Relaxed crystal structures

Ni5Ge3 (C2/c), relaxed in PBEsol:
{"group": "C2/c", "cell": {"a": 10.683, "b": 6.655, "c": 6.281, "beta": 120.83}, "sites": [["Ni", "4c", 0.25, 0.25, 0], ["Ni", "8f", 0.0741, 0.2459, 0.1482], ["Ni", "8f", 0.1737, 0.4135, 0.5858], ["Ge", "4e", 0, 0.6058, 0.25], ["Ge", "8f", 0.1492, 0.0653, 0.5474]]}
